Relaxed surfaces of Mg7NiO8 (P4/mmm)

Miller indices refer to the conventional cell with roughly a = 4.2 Å, c = 8.5 Å. A slab's termination, or an adsorbate's site, needn't be the most stable one. Unless it was free, the lattice is the bulk crystal's, which may come from another functional.

A (001) slab (14 Mg, 2 Ni and 16 O atoms), relaxed in r2SCAN+U with the first 8 atoms held:
32
Lattice="5.9441 0 0 0 5.9441 0 0 0 20.6264" pbc="T T F"
O 0.001 0 5.906
O 2.972 0 5.888
O 0 2.972 5.889
O 2.972 2.972 5.906
Mg 1.485 1.487 5.954
Mg 4.456 1.486 5.955
Mg 1.486 4.459 5.955
Mg 4.459 4.458 5.954
Mg 0 0 8.013
Ni 2.972 0 8.005
O 1.486 1.486 8.02
O 4.458 1.486 8.02
Ni 0 2.972 8.005
Mg 2.972 2.972 8.014
O 1.486 4.458 8.02
O 4.458 4.458 8.02
O 0 0 10.103
O 2.972 0 10.114
Mg 1.486 1.486 10.106
Mg 4.458 1.486 10.106
O 0 2.972 10.114
O 2.972 2.972 10.103
Mg 1.486 4.458 10.106
Mg 4.458 4.458 10.106
Mg 0 0 12.186
Mg 2.972 0 12.196
O 1.486 1.486 12.233
O 4.458 1.486 12.233
Mg 0 2.972 12.196
Mg 2.972 2.972 12.186
O 1.486 4.458 12.233
O 4.458 4.458 12.233

A (001) slab with H added as an adsorbate (1 H, 14 Mg, 2 Ni and 16 O atoms, net moment 1 μB), relaxed in r2SCAN+U with the first 8 atoms held:
33
Lattice="5.9441 0 0 0 5.9441 0 0 0 20.6264" pbc="T T F"
O 0.001 0 5.906
O 2.972 0 5.888
O 0 2.972 5.889
O 2.972 2.972 5.906
Mg 1.485 1.487 5.954
Mg 4.456 1.486 5.955
Mg 1.486 4.459 5.955
Mg 4.459 4.458 5.954
Ni 2.972 0 8.009
O 1.487 1.486 8.008
O 4.457 1.486 8.023
Mg 2.973 2.974 8.015
Ni 5.943 2.973 8.011
O 1.486 4.459 8.023
O 4.457 4.459 8.028
Mg 5.942 5.943 8.015
Mg 1.484 1.488 10.047
O 0.013 0.013 10.117
O 2.96 0.012 10.129
Mg 4.458 1.486 10.126
O 0.013 2.959 10.132
O 2.959 2.959 10.117
Mg 1.486 4.458 10.126
Mg 4.459 4.457 10.101
O 4.457 1.485 12.196
Mg 3.02 3.021 12.247
O 1.487 4.459 12.196
O 4.458 4.458 12.193
Mg 5.895 5.895 12.246
O 1.487 1.484 12.35
Mg 5.893 3.023 12.261
Mg 3.023 5.893 12.255
H 1.479 1.491 13.372

A (001) slab with H added as an adsorbate (1 H, 14 Mg, 2 Ni and 16 O atoms, net moment 1 μB), relaxed in r2SCAN+U with the first 8 atoms held:
33
Lattice="5.9441 0 0 0 5.9441 0 0 0 20.6264" pbc="T T F"
Mg 0.001 0 5.935
O 1.486 1.487 5.889
O 4.458 1.486 5.888
Mg 2.971 2.97 5.935
Mg 5.943 2.973 5.924
O 1.487 4.458 5.888
O 4.458 4.458 5.889
Mg 2.973 5.942 5.925
O 0 0 8.032
O 2.972 -0.001 8.011
Mg 1.484 1.486 8.02
Mg 4.46 1.486 8.021
O 0 2.972 8.001
O 2.972 2.972 8.014
Mg 1.484 4.457 8.021
Mg 4.46 4.457 8.02
Mg 0 0 10.108
O 1.498 1.501 10.126
O 4.443 1.498 10.127
Ni 0 2.971 10.137
Mg 2.972 2.971 10.06
O 1.5 4.445 10.127
O 4.445 4.442 10.126
Ni 2.972 5.944 10.135
Mg 1.435 1.438 12.232
Mg 4.508 1.437 12.228
O 5.943 2.972 12.216
Mg 1.434 4.505 12.228
Mg 4.509 4.505 12.231
O 2.972 5.943 12.21
O 5.944 5.943 12.184
O 2.971 2.971 12.321
H 2.973 2.972 13.341

A (001) slab with H added as an adsorbate (1 H, 14 Mg, 2 Ni and 16 O atoms, net moment 1 μB), relaxed in r2SCAN+U with the first 8 atoms held:
33
Lattice="5.9441 0 0 0 5.9441 0 0 0 20.6264" pbc="T T F"
Mg 0.001 0 5.935
O 1.486 1.487 5.889
O 4.458 1.486 5.888
Mg 2.971 2.97 5.935
Mg 5.943 2.973 5.924
O 1.487 4.458 5.888
O 4.458 4.458 5.889
Mg 2.973 5.942 5.925
O 0 2.972 7.925
O 2.973 0 8.038
Mg 1.472 1.5 8.024
Mg 4.472 1.5 8.026
Mg 1.472 4.444 8.026
Mg 4.473 4.443 8.024
O 0.001 5.943 8.05
O 2.972 2.972 8.05
Mg 0.001 0 10.122
Ni 2.973 0 10.131
Mg 2.972 2.972 10.122
O 1.489 1.482 10.168
O 4.45 1.478 10.165
Ni 5.942 2.973 10.151
O 1.494 4.465 10.167
O 4.454 4.461 10.167
Mg 1.515 1.458 12.201
Mg 4.43 1.456 12.198
Mg 1.516 4.486 12.198
Mg 4.43 4.487 12.2
O 0.001 0 12.273
O 2.972 0 12.33
O 2.976 2.972 12.273
O 0.006 2.972 13.021
H 0.007 2.971 13.995
